Relaxed structures from a DFT study of the coincidence interface of C54 TiSi2(001) with Si-terminated 3C-SiC(111)

They can include metastable forms and reference structures, such as a clean host or a free molecule. Learned potentials proposed many of the starting structures, and made any amorphous part.

A slab (C28Si52Ti12), relaxed in r2SCAN with the first 14 atoms held:
92
Lattice="7.1153 4.1324 0 -7.1577 4.1324 0 0 0 29.5037" pbc="T T F"
Si 0 0 22.875
Si 2.027 2.361 22.875
Si -1.035 2.952 22.875
Si -4.096 3.542 22.875
Si 4.054 4.723 22.875
Si 0.992 5.313 22.875
Si -2.069 5.903 22.875
C 0.331 1.771 23.504
C -2.731 2.361 23.504
C 5.419 3.542 23.504
C 2.358 4.132 23.504
C -0.704 4.723 23.504
C -3.765 5.313 23.504
C 1.323 7.084 23.504
Si -1.14 0.861 6.596
Ti -3.448 2.435 6.609
Ti 1.279 2.416 6.609
Si -5.841 3.666 6.584
Si 3.606 3.906 6.607
Si -1.055 4.009 6.594
Si -3.56 5.064 6.626
Si 1.242 5.298 6.588
Ti -1.165 6.559 6.585
Ti -1.102 2.431 8.611
Si 1.257 0.961 8.693
Ti 3.641 2.434 8.736
Si 1.275 3.842 8.686
Si 6.095 3.813 8.74
Si 3.604 5.185 8.725
Si -3.479 3.841 8.772
Si -1.202 5.185 8.758
Ti 1.223 6.559 8.869
Si 0.184 1.855 10.696
Si -2.283 3.023 10.811
Ti 4.818 4.479 10.805
Si 2.38 3.094 10.92
Ti 0.091 4.482 10.869
Si 2.509 5.817 10.934
Ti -4.708 4.488 10.993
Si -2.308 5.95 10.972
Si -0.1 7.211 11.045
Si 0.453 0.59 12.78
Si -2.463 1.635 12.932
Si 3.098 2.014 12.964
Si 0.049 3.086 12.988
Ti -2.255 4.342 12.957
Si -4.435 2.98 13.084
Si 0.097 5.664 13.095
Ti 2.364 4.432 13.221
Ti 5.411 3.316 13.332
Si 2.078 2.352 15.251
Si -0.99 2.999 15.297
Si -7.095 4.134 15.283
Si 4.116 4.778 15.277
Si -2.066 5.793 15.313
Si -4.094 3.525 15.357
Si 0.955 5.361 15.363
C 5.443 3.51 15.811
C 2.382 4.162 15.819
C 0.362 1.777 15.88
C -2.687 2.381 15.945
C -0.677 4.716 16.02
C -3.768 5.3 15.971
C 1.324 7.096 15.983
Si 0.355 1.771 17.814
Si -2.708 2.365 17.842
Si 5.437 3.532 17.794
Si 2.375 4.143 17.799
Si -0.691 4.72 17.882
Si -3.761 5.309 17.856
Si 1.325 7.093 17.864
C -1.346 1.171 18.405
C 3.736 2.963 18.401
C 0.689 3.538 18.425
C 2.699 5.903 18.423
C -0.374 6.5 18.447
C -2.394 4.131 18.46
C -5.456 4.727 18.453
Si -1.353 1.176 20.338
Si 3.734 2.96 20.34
Si 0.68 3.539 20.347
Si 2.696 5.9 20.347
Si -2.395 4.13 20.362
Si -5.455 4.726 20.359
Si -0.372 6.499 20.358
C 0.004 0.002 20.94
C 2.04 2.364 20.933
C -1.024 2.948 20.925
C -4.095 3.538 20.937
C 4.063 4.725 20.927
C 0.995 5.313 20.929
C -2.07 5.906 20.935

A slab (C28Si52Ti12), relaxed in r2SCAN with the first 14 atoms held:
92
Lattice="7.1153 4.1324 0 -7.1577 4.1324 0 0 0 29.5037" pbc="T T F"
Si 0 0 22.875
Si 2.027 2.361 22.875
Si -1.035 2.952 22.875
Si -4.096 3.542 22.875
Si 4.054 4.723 22.875
Si 0.992 5.313 22.875
Si -2.069 5.903 22.875
C 0.331 1.771 23.504
C -2.731 2.361 23.504
C 5.419 3.542 23.504
C 2.358 4.132 23.504
C -0.704 4.723 23.504
C -3.765 5.313 23.504
C 1.323 7.084 23.504
Si -1.567 1.559 6.502
Si 0.732 2.843 6.516
Ti -6.316 4.403 6.508
Ti 3.123 4.422 6.509
Si -3.886 5.961 6.517
Si 0.758 5.978 6.536
Si -1.628 7.288 6.489
Si -3.973 2.864 6.555
Ti -1.59 4.408 6.558
Ti 0.748 4.413 8.544
Si 0.832 1.67 8.64
Si 3.136 3.03 8.644
Ti -3.924 4.412 8.578
Si -1.572 5.841 8.64
Si -1.626 2.97 8.655
Si 3.183 5.795 8.698
Si 0.755 7.167 8.68
Ti 5.531 4.412 8.751
Si 1.979 3.807 10.688
Si -5.159 5.044 10.689
Ti -0.392 2.303 10.82
Si -2.725 3.743 10.833
Si -0.464 5.036 10.756
Ti -2.782 6.505 10.79
Si 4.3 5.149 10.914
Ti 1.96 6.494 10.867
Si -0.362 7.844 10.857
Ti 1.954 2.348 12.711
Si -0.424 3.683 12.925
Ti -0.376 6.422 12.928
Si -0.495 0.79 12.962
Si 4.078 3.838 12.988
Si -4.774 3.956 12.963
Si 1.773 4.977 12.966
Si -2.638 5.229 12.972
Ti -2.706 2.344 13.197
Si -0.027 0.017 15.319
Si 2.066 2.36 15.262
Si -0.952 2.965 15.269
Si -4.132 3.571 15.309
Si 4.065 4.658 15.327
Si 1.053 5.333 15.325
Si -2.069 5.874 15.33
C -2.713 2.36 15.792
C 0.348 1.765 15.937
C -0.666 4.728 15.917
C 1.312 7.104 15.937
C 5.427 3.522 15.954
C 2.379 4.135 15.964
C -3.75 5.297 15.966
Si 0.344 1.77 17.831
Si -2.715 2.361 17.794
Si 2.374 4.131 17.842
Si -0.68 4.721 17.833
Si -3.755 5.306 17.844
Si 1.326 7.096 17.846
Si 5.427 3.533 17.853
C -1.363 1.183 18.423
C 0.674 3.541 18.44
C -2.383 4.121 18.42
C 2.705 5.913 18.419
C -0.364 6.49 18.447
C 3.732 2.946 18.451
C -5.456 4.725 18.45
Si -1.362 1.183 20.345
Si -2.389 4.125 20.344
Si 2.702 5.908 20.343
Si 3.731 2.949 20.355
Si 0.671 3.542 20.351
Si -5.456 4.724 20.355
Si -0.365 6.491 20.355
C 0.001 0.001 20.935
C 2.032 2.361 20.941
C -1.028 2.95 20.936
C -4.089 3.543 20.935
C 4.058 4.723 20.935
C 1.003 5.314 20.933
C -2.064 5.897 20.935

A slab (C28Si56Ti14), relaxed in r2SCAN with the first 14 atoms held:
98
Lattice="7.1153 4.1324 0 -7.1577 4.1324 0 0 0 29.5037" pbc="T T F"
Si 0 0 22.875
Si 2.027 2.361 22.875
Si -1.035 2.952 22.875
Si -4.096 3.542 22.875
Si 4.054 4.723 22.875
Si 0.992 5.313 22.875
Si -2.069 5.903 22.875
C 0.331 1.771 23.504
C -2.731 2.361 23.504
C 5.419 3.542 23.504
C 2.358 4.132 23.504
C -0.704 4.723 23.504
C -3.765 5.313 23.504
C 1.323 7.084 23.504
Si 0.322 2.776 4.723
Ti -2.078 4.099 4.743
Si 0.342 5.408 4.712
Si -1.974 1.5 4.756
Ti -6.799 4.098 4.784
Ti 2.741 4.087 4.764
Si -4.416 5.64 4.8
Si -2.039 6.694 4.779
Si 2.62 6.679 4.77
Ti -4.452 4.088 6.826
Ti 5.103 4.106 6.821
Si 0.379 1.39 6.881
Si -2.082 2.708 6.889
Si 2.677 2.712 6.937
Ti 0.338 4.089 6.921
Si -2.047 5.473 6.908
Si 2.738 5.486 6.907
Si 0.298 6.797 6.873
Ti -0.852 2.02 9.031
Si -3.246 3.409 9.011
Si 3.875 4.746 9.012
Si -5.657 4.769 9.029
Si -0.914 4.77 8.998
Si -0.841 7.56 8.972
Si 1.558 3.427 9.107
Ti -3.257 6.157 9.077
Ti 1.504 6.151 9.055
Si -0.72 0.552 11.1
Ti -0.975 6.167 11.101
Ti -3.071 1.965 11.164
Si -5.61 3.462 11.179
Si -0.88 3.493 11.153
Si 3.937 3.514 11.228
Si -3.202 4.621 11.195
Si 1.335 4.767 11.212
Ti 1.564 2.01 11.3
Si -0.793 2.126 13.049
Si -3.323 6.074 13.049
Si -4.274 2.775 13.144
Si 0.515 6.198 13.153
Ti 5.52 3.733 13.383
Ti 2.519 4.184 13.356
Si 2.047 2.341 15.293
Si -0.991 2.907 15.295
Si -7.082 4.122 15.307
Si 4.083 4.788 15.293
Si -2.099 5.888 15.301
Si -4.085 3.514 15.36
Si 0.947 5.363 15.36
C 0.377 1.757 15.948
C 5.438 3.544 15.873
C 2.351 4.15 15.85
C -0.728 4.707 15.898
C -3.772 5.297 15.943
C -2.69 2.377 15.961
C 1.348 7.087 16.013
Si 0.361 1.764 17.84
Si -2.708 2.361 17.847
Si 5.438 3.547 17.807
Si 2.366 4.139 17.805
Si -0.71 4.717 17.826
Si -3.76 5.307 17.847
Si 1.337 7.087 17.878
C -1.345 1.175 18.431
C 3.733 2.959 18.404
C 0.672 3.548 18.417
C -2.395 4.132 18.45
C 2.705 5.895 18.442
C -0.374 6.49 18.432
C -5.447 4.723 18.468
Si -1.353 1.176 20.348
Si 3.731 2.957 20.339
Si 0.671 3.546 20.341
Si -0.373 6.492 20.348
Si -2.392 4.132 20.355
Si -5.451 4.724 20.365
Si 2.699 5.896 20.353
C 2.035 2.367 20.933
C -1.026 2.95 20.931
C -4.089 3.537 20.941
C -7.152 4.129 20.939
C 4.063 4.721 20.936
C 0.995 5.314 20.933
C -2.069 5.905 20.935

A slab (C28Si58Ti15), relaxed in r2SCAN with the first 14 atoms held:
101
Lattice="7.1153 4.1324 0 -7.1577 4.1324 0 0 0 29.5037" pbc="T T F"
Si 0 0 22.875
Si 2.027 2.361 22.875
Si -1.035 2.952 22.875
Si -4.096 3.542 22.875
Si 4.054 4.723 22.875
Si 0.992 5.313 22.875
Si -2.069 5.903 22.875
C 0.331 1.771 23.504
C -2.731 2.361 23.504
C 5.419 3.542 23.504
C 2.358 4.132 23.504
C -0.704 4.723 23.504
C -3.765 5.313 23.504
C 1.323 7.084 23.504
Si 0.349 0.53 4.338
Si -2.07 1.822 4.414
Si 2.628 1.829 4.398
Ti -4.408 3.358 4.39
Ti 0.313 3.359 4.41
Ti 5.039 3.36 4.388
Si -2.01 4.898 4.408
Si 2.681 4.886 4.418
Si 0.283 6.18 4.352
Si 0.294 1.925 6.505
Ti -2.036 3.358 6.465
Ti 2.684 3.352 6.472
Si -4.42 4.747 6.532
Si 0.331 4.78 6.506
Si -2.116 6.112 6.541
Si 2.66 6.122 6.54
Si 5.118 4.738 6.551
Ti 0.282 7.499 6.555
Si -3.246 4.038 8.627
Si 1.448 4.012 8.639
Si 1.508 6.819 8.641
Ti 1.531 1.342 8.681
Si -0.802 2.683 8.658
Si 3.922 2.723 8.677
Si 6.219 4.048 8.735
Ti -0.885 5.424 8.668
Ti 3.871 5.392 8.665
Si -3.163 2.72 10.696
Si -5.685 4.038 10.712
Ti 1.557 5.445 10.729
Si -0.905 3.971 10.797
Ti -3.277 5.416 10.803
Si -0.85 6.775 10.828
Si 1.5 2.816 10.904
Si 3.837 4.026 10.916
Ti -0.873 1.307 10.953
Ti -4.466 3.321 12.741
Si 4.368 5.637 12.808
Si 0.396 6.022 12.919
Si 0.384 0.236 12.986
Si 2.603 1.714 13.032
Si -0.35 3.002 13.023
Si -2.201 4.763 13.009
Ti 5.171 3.202 13.09
Ti 2.232 4.16 13.256
Si 4.1 4.744 15.249
Si 0.043 0.038 15.324
Si 2.071 2.321 15.347
Si -0.966 2.937 15.335
Si -4.054 3.542 15.27
Si 0.936 5.388 15.304
Si -2.088 5.814 15.338
C 5.435 3.515 15.835
C 2.358 4.161 15.793
C -2.679 2.352 15.924
C 0.38 1.774 15.982
C -0.692 4.71 15.96
C -3.751 5.295 16.007
C 1.329 7.107 15.95
Si -2.705 2.354 17.822
Si 5.43 3.529 17.808
Si 2.366 4.145 17.798
Si -0.692 4.717 17.849
Si 1.334 7.093 17.839
Si 0.36 1.765 17.862
Si -3.753 5.301 17.869
C -1.349 1.165 18.427
C 3.728 2.963 18.413
C 0.684 3.546 18.433
C 2.701 5.901 18.415
C -0.369 6.493 18.434
C -2.384 4.121 18.452
C -5.447 4.717 18.472
Si -1.356 1.172 20.346
Si 3.73 2.959 20.342
Si 0.679 3.544 20.349
Si 2.697 5.899 20.341
Si -0.369 6.494 20.349
Si -2.389 4.124 20.355
Si -5.451 4.718 20.366
C 2.037 2.362 20.937
C -1.022 2.945 20.931
C -4.088 3.534 20.939
C 4.06 4.723 20.934
C 0.998 5.315 20.932
C -2.068 5.903 20.93
C -0.038 8.261 20.943

A slab (C28Si58Ti15), relaxed in r2SCAN with the first 14 atoms held:
101
Lattice="7.1153 4.1324 0 -7.1577 4.1324 0 0 0 29.5037" pbc="T T F"
Si 0 0 22.875
Si 2.027 2.361 22.875
Si -1.035 2.952 22.875
Si -4.096 3.542 22.875
Si 4.054 4.723 22.875
Si 0.992 5.313 22.875
Si -2.069 5.903 22.875
C 0.331 1.771 23.504
C -2.731 2.361 23.504
C 5.419 3.542 23.504
C 2.358 4.132 23.504
C -0.704 4.723 23.504
C -3.765 5.313 23.504
C 1.323 7.084 23.504
Ti 0.534 1.376 4.437
Si -1.876 2.684 4.41
Si 2.954 2.929 4.446
Si 0.398 3.969 4.437
Si 5.218 4.237 4.404
Si -4.279 3.968 4.49
Ti -1.91 5.52 4.469
Ti 2.821 5.522 4.454
Si 0.46 7.059 4.481
Ti -4.263 5.521 6.516
Ti 0.467 5.506 6.508
Si -1.894 6.953 6.547
Ti -1.886 1.394 6.635
Si -4.224 2.757 6.631
Si 0.548 2.776 6.57
Si -6.68 4.144 6.608
Si -1.927 4.098 6.561
Si 2.82 4.12 6.59
Si -0.772 6.182 8.644
Si -0.649 0.708 8.748
Si 1.676 2.033 8.707
Ti -0.704 3.424 8.689
Ti -5.461 3.463 8.738
Ti 4.069 3.465 8.733
Si -3.038 4.867 8.717
Si 1.696 4.873 8.699
Si -3.118 2.057 8.81
Si -0.547 4.851 10.693
Ti -0.72 7.533 10.83
Si -0.641 2.076 10.861
Ti 1.688 3.452 10.85
Si -5.422 4.886 10.883
Si -3.177 6.247 10.886
Si 1.584 6.193 10.861
Ti -3.049 3.506 10.965
Si 4.136 4.765 10.987
Si -1.828 5.27 12.667
Si -1.903 2.072 12.887
Si 0.534 4.18 12.972
Ti 2.751 5.586 12.985
Si 0.541 7.131 12.984
Si 2.773 2.91 13.067
Si -4.424 4.059 13.069
Ti 0.549 1.548 13.201
Ti 5.237 3.622 13.432
Si -1.017 2.93 15.231
Si 3.976 4.789 15.339
Si 1.047 5.286 15.284
Si -2.064 5.866 15.294
Si 0.003 8.191 15.302
Si 2.108 2.386 15.357
Si -4.096 3.558 15.352
C 0.369 1.745 15.829
C 5.398 3.55 15.834
C -2.708 2.39 15.949
C -0.683 4.708 15.87
C 2.353 4.123 16.028
C -3.734 5.315 15.969
C 1.342 7.055 15.974
Si 0.351 1.762 17.804
Si -2.711 2.372 17.846
Si 5.421 3.54 17.801
Si -0.692 4.714 17.809
Si 2.365 4.133 17.886
Si -3.741 5.317 17.856
Si 1.337 7.075 17.855
C -1.347 1.173 18.404
C 3.743 2.955 18.449
C 0.659 3.53 18.43
C -2.381 4.136 18.446
C -5.45 4.725 18.431
C -0.374 6.49 18.412
C 2.706 5.908 18.461
Si -1.351 1.174 20.34
Si 0.662 3.535 20.348
Si -5.454 4.727 20.349
Si -0.37 6.491 20.34
Si 3.739 2.953 20.359
Si -2.387 4.132 20.355
Si 2.701 5.907 20.362
C 2.034 2.364 20.933
C -1.03 2.944 20.935
C -4.09 3.547 20.937
C -7.151 4.128 20.928
C 4.066 4.724 20.937
C 0.995 5.311 20.927
C -2.061 5.902 20.941

A periodic cell (C28Si70Ti21), relaxed in r2SCAN with the first 23 atoms held:
119
Lattice="7.1153 4.1324 0 -7.1577 4.1324 0 -0.29 -1.2874 25.1803" pbc="T T T"
Ti -1.054 2.346 0.869
Si -1.087 5.706 0.929
Si 1.336 0.882 1.027
Si 1.223 3.308 0.961
Si 6 3.975 1.036
Si -2.883 4.093 1.047
Si 3.065 4.905 1.034
Ti 1.197 6.629 0.968
Ti 3.642 2.426 1.176
Si -0.024 -0.039 23.639
Si 2.013 2.316 23.648
Si -1.06 2.913 23.621
Si 0.956 5.28 23.605
Si -2.12 5.855 23.648
Si -3.093 0.535 23.685
Si -4.133 3.515 23.684
C 3.356 1.147 24.174
C 0.277 1.771 24.245
C -0.731 4.649 24.241
C -2.76 2.281 24.321
C -5.852 2.922 24.32
C 5.426 3.492 24.314
C 2.333 4.121 24.319
Ti 0.061 4.491 3.008
Si -2.322 3 3.127
Ti -4.609 4.466 3.128
Ti 4.744 4.508 3.125
Si 2.477 5.961 3.142
Si 0.121 1.753 3.162
Si 0.006 7.23 3.184
Si 2.392 3.067 3.278
Si -2.273 5.92 3.278
Si 0.031 3.106 5.245
Ti 0.091 0.356 5.304
Si -2.245 1.737 5.302
Si 2.476 1.718 5.31
Si -4.731 3.1 5.303
Si 4.815 3.13 5.311
Ti -2.311 4.456 5.292
Ti 2.438 4.52 5.306
Si 0.097 5.867 5.256
Si -1.133 1.016 7.41
Ti -3.487 2.431 7.427
Ti 1.255 2.419 7.409
Si -5.839 3.791 7.43
Si -1.075 3.839 7.41
Si 3.65 3.802 7.428
Si -3.529 5.164 7.433
Si 1.21 5.162 7.442
Ti -1.127 6.542 7.416
Si 1.258 0.992 9.533
Ti -1.12 2.419 9.501
Si 1.285 3.804 9.534
Si 6.062 3.816 9.535
Si 3.605 5.163 9.527
Ti 3.653 2.43 9.58
Si -3.495 3.829 9.575
Si -1.197 5.156 9.563
Ti 1.218 6.547 9.621
Si 0.179 1.84 11.531
Si -2.323 3.034 11.627
Ti 4.816 4.468 11.616
Si 2.395 3.088 11.738
Ti 0.083 4.465 11.675
Si 2.497 5.811 11.703
Ti -4.712 4.479 11.792
Si -2.302 5.922 11.775
Si -0.102 7.181 11.811
Si 0.449 0.557 13.569
Si -2.473 1.624 13.749
Si 3.072 1.981 13.792
Si 0.048 3.079 13.794
Ti -2.256 4.334 13.771
Si -4.449 2.966 13.883
Si 0.085 5.654 13.897
Ti 2.359 4.427 14.003
Ti 5.385 3.292 14.145
Si 2.043 2.304 16.045
Si 0.026 -0.042 16.081
Si -1.039 2.959 16.084
Si 4.076 4.74 16.079
Si -2.112 5.747 16.112
Si -4.129 3.488 16.157
Si 0.92 5.318 16.16
C 5.404 3.47 16.628
C 2.343 4.115 16.641
C 0.321 1.736 16.686
C -2.729 2.339 16.765
C -5.826 2.921 16.794
C -0.715 4.676 16.825
C -3.809 5.259 16.794
Si 0.314 1.728 18.604
Si -2.748 2.323 18.64
Si 5.397 3.49 18.579
Si 2.336 4.099 18.588
Si 3.358 1.137 18.656
Si -5.826 2.918 18.659
Si -0.733 4.679 18.673
C -1.387 1.126 19.218
C -4.453 1.723 19.241
C 3.699 2.924 19.219
C 0.645 3.497 19.233
C 1.664 0.553 19.269
C -2.435 4.09 19.275
C -0.41 6.46 19.254
Si -1.394 1.13 21.124
Si -4.446 1.723 21.137
Si 3.697 2.917 21.13
Si 0.634 3.491 21.124
Si -0.414 6.465 21.136
Si 1.67 0.554 21.154
Si -2.441 4.091 21.153
C 1.993 2.338 21.748
C -1.078 2.901 21.735
C 0.961 5.272 21.741
C -0.03 -0.034 21.758
C -3.084 0.542 21.774
C -4.135 3.479 21.773
C -2.095 5.872 21.75

A slab (C28Si70Ti21), relaxed in r2SCAN with the first 23 atoms held:
119
Lattice="7.1153 4.1324 0 -7.1577 4.1324 0 0 0 36.2809" pbc="T T F"
Si 2.013 2.316 14.103
Si -1.06 2.913 14.076
Si -4.133 3.515 14.139
Si 4.022 4.667 14.14
Si 0.956 5.28 14.06
Si -2.12 5.855 14.103
Si -0.067 8.226 14.094
C -3.802 5.279 14.629
C 0.277 1.771 14.7
C -0.731 4.649 14.696
C -2.76 2.281 14.776
C 5.426 3.492 14.769
C 2.333 4.121 14.774
C 1.264 7.055 14.775
Ti -1.344 1.059 16.505
Si 0.933 2.021 16.596
Si -1.376 4.418 16.564
Ti 0.907 5.341 16.603
Si -3.173 2.805 16.683
Si 2.775 3.618 16.669
Si -6.111 3.727 16.662
Si -1.448 6.82 16.671
Ti -3.806 5.271 16.811
Si -1.064 3.001 6.394
Si 0.898 5.245 6.445
Si -2.05 5.782 6.417
Si -4.079 3.504 6.469
Si 2.028 2.301 6.911
Si 4.047 4.689 6.916
Si -0.043 8.224 6.923
C 0.301 1.753 7.12
C 5.405 3.479 7.116
C 2.329 4.091 7.133
C 1.312 7.032 7.102
C -2.743 2.315 7.151
C -3.774 5.269 7.16
C -0.732 4.68 7.25
Si 0.304 1.729 9.096
Si -2.755 2.319 9.067
Si 5.403 3.491 9.09
Si 2.328 4.095 9.099
Si -0.738 4.682 9.077
Si -3.788 5.271 9.08
Si 1.294 7.047 9.055
C -1.393 1.14 9.7
C 3.702 2.913 9.702
C 0.629 3.502 9.7
C -2.439 4.086 9.696
C -5.481 4.678 9.705
C 2.655 5.864 9.688
C -0.395 6.45 9.699
Si -1.396 1.138 11.593
Si 3.699 2.908 11.598
Si 0.626 3.493 11.587
Si -2.443 4.091 11.592
Si -5.482 4.681 11.599
Si 2.666 5.863 11.591
Si -0.403 6.461 11.584
C 1.988 2.335 12.204
C -1.083 2.907 12.195
C -4.131 3.481 12.227
C 4.028 4.675 12.23
C 0.965 5.272 12.199
C -2.088 5.867 12.203
C -0.07 8.23 12.21
Ti -0.23 3.203 18.642
Si -0.169 0.465 18.799
Si -2.612 1.712 18.762
Ti -4.898 3.178 18.763
Ti 4.453 3.219 18.761
Si 2.184 4.674 18.776
Si -0.285 5.942 18.821
Si 2.101 1.776 18.911
Si -2.562 4.63 18.913
Si -0.259 1.818 20.884
Ti -2.599 3.167 20.93
Ti 2.149 3.231 20.934
Si -4.969 4.563 20.944
Si -0.196 4.578 20.888
Si 4.579 4.581 20.944
Si 2.093 5.946 20.939
Si -2.633 5.972 20.947
Ti -0.244 7.336 20.942
Ti 0.969 1.138 23.047
Si -1.363 2.539 23.057
Si 3.363 2.522 23.055
Si -3.819 3.868 23.066
Si 0.92 3.871 23.058
Si 5.691 3.871 23.058
Ti -1.415 5.255 23.053
Ti 3.335 5.27 23.07
Si 0.987 6.657 23.056
Ti -1.404 1.126 25.178
Si -3.754 2.535 25.213
Si 0.979 2.545 25.176
Si -6.193 3.855 25.172
Si -1.462 3.859 25.204
Si 3.325 3.869 25.169
Ti -3.785 5.273 25.185
Ti 0.94 5.27 25.194
Si -1.384 6.646 25.193
Si -0.073 0.601 27.238
Si -2.595 1.732 27.341
Si 2.109 1.798 27.301
Ti 4.49 3.133 27.286
Si 2.129 4.553 27.29
Si -0.324 5.882 27.336
Ti -4.966 3.207 27.394
Ti -0.235 3.207 27.375
Si -2.603 4.585 27.371
Si 0.169 7.466 29.163
Si -4.216 4.894 29.335
Si 2.448 5.724 29.336
Ti -2.436 3.019 29.467
Ti 2.243 3.199 29.451
Si 4.683 4.488 29.532
Ti -1.845 5.94 29.5
Si -0.088 1.801 29.573
Si -0.051 4.17 29.902

A slab (C28Si70Ti21, net moment 1 μB), relaxed in r2SCAN with the first 23 atoms held:
119
Lattice="7.1153 4.1324 0 -7.1577 4.1324 0 0 0 36.2809" pbc="T T F"
Si 2.013 2.316 14.103
Si -1.06 2.913 14.076
Si -4.133 3.515 14.139
Si 4.022 4.667 14.14
Si 0.956 5.28 14.06
Si -2.12 5.855 14.103
Si -0.067 8.226 14.094
C -3.802 5.279 14.629
C 0.277 1.771 14.7
C -0.731 4.649 14.696
C -2.76 2.281 14.776
C 5.426 3.492 14.769
C 2.333 4.121 14.774
C 1.264 7.055 14.775
Ti -1.344 1.059 16.505
Si 0.933 2.021 16.596
Si -1.376 4.418 16.564
Ti 0.907 5.341 16.603
Si -3.173 2.805 16.683
Si 2.775 3.618 16.669
Si -6.111 3.727 16.662
Si -1.448 6.82 16.671
Ti -3.806 5.271 16.811
Si 2.005 2.318 6.585
Si -1.057 2.916 6.587
Si -4.112 3.499 6.583
Si 4.035 4.677 6.585
Si 0.969 5.273 6.587
Si -2.089 5.854 6.583
Si -0.062 8.227 6.586
C 0.304 1.733 7.186
C -2.753 2.316 7.186
C 5.397 3.494 7.18
C 2.332 4.092 7.182
C -0.728 4.682 7.194
C -3.79 5.271 7.185
C 1.302 7.046 7.184
Si 0.304 1.729 9.084
Si -2.756 2.318 9.082
Si 5.394 3.498 9.078
Si 2.331 4.09 9.08
Si -0.733 4.682 9.085
Si -3.792 5.273 9.082
Si 1.302 7.044 9.083
C -1.395 1.134 9.699
C 3.695 2.912 9.7
C 0.629 3.503 9.698
C -2.433 4.091 9.702
C -5.487 4.682 9.704
C 2.664 5.857 9.703
C -0.396 6.454 9.697
Si -1.398 1.135 11.589
Si 3.695 2.909 11.594
Si 0.625 3.494 11.583
Si -2.439 4.093 11.594
Si -5.484 4.684 11.599
Si 2.671 5.859 11.594
Si -0.405 6.46 11.584
C 1.986 2.336 12.204
C -1.083 2.905 12.196
C -4.131 3.482 12.226
C 4.029 4.672 12.235
C 0.964 5.272 12.2
C -2.089 5.869 12.204
C -0.07 8.229 12.208
Ti -0.227 3.205 18.642
Si -0.167 0.467 18.799
Si -2.609 1.714 18.762
Ti -4.896 3.18 18.763
Ti 4.455 3.222 18.76
Si 2.186 4.676 18.776
Si -0.283 5.944 18.821
Si 2.103 1.779 18.911
Si -2.56 4.633 18.913
Si -0.254 1.82 20.883
Ti -2.594 3.169 20.93
Ti 2.155 3.233 20.934
Si -4.964 4.565 20.944
Si -0.191 4.58 20.888
Si 4.584 4.583 20.943
Si 2.099 5.948 20.939
Si -2.628 5.974 20.946
Ti -0.239 7.338 20.942
Ti 0.977 1.143 23.047
Si -1.357 2.543 23.057
Si 3.37 2.526 23.054
Si -3.812 3.872 23.065
Si 0.927 3.875 23.058
Si 5.698 3.875 23.058
Ti -1.409 5.259 23.053
Ti 3.342 5.274 23.069
Si 0.994 6.661 23.055
Ti -1.396 1.13 25.177
Si -3.745 2.539 25.213
Si 0.987 2.549 25.175
Si -6.185 3.86 25.172
Si -1.454 3.863 25.203
Si 3.334 3.873 25.168
Ti -3.776 5.277 25.184
Ti 0.949 5.274 25.193
Si -1.376 6.65 25.192
Si -0.063 0.606 27.238
Si -2.586 1.737 27.34
Si 2.118 1.803 27.3
Ti 4.499 3.139 27.285
Si 2.138 4.557 27.288
Si -0.316 5.888 27.333
Ti -4.957 3.211 27.393
Ti -0.227 3.213 27.374
Si -2.595 4.59 27.369
Si 0.178 7.47 29.161
Si -4.208 4.898 29.334
Si 2.458 5.728 29.334
Ti 2.251 3.203 29.449
Ti -2.427 3.024 29.466
Si 4.693 4.492 29.533
Ti -1.837 5.943 29.499
Si -0.08 1.806 29.571
Si -0.042 4.177 29.902
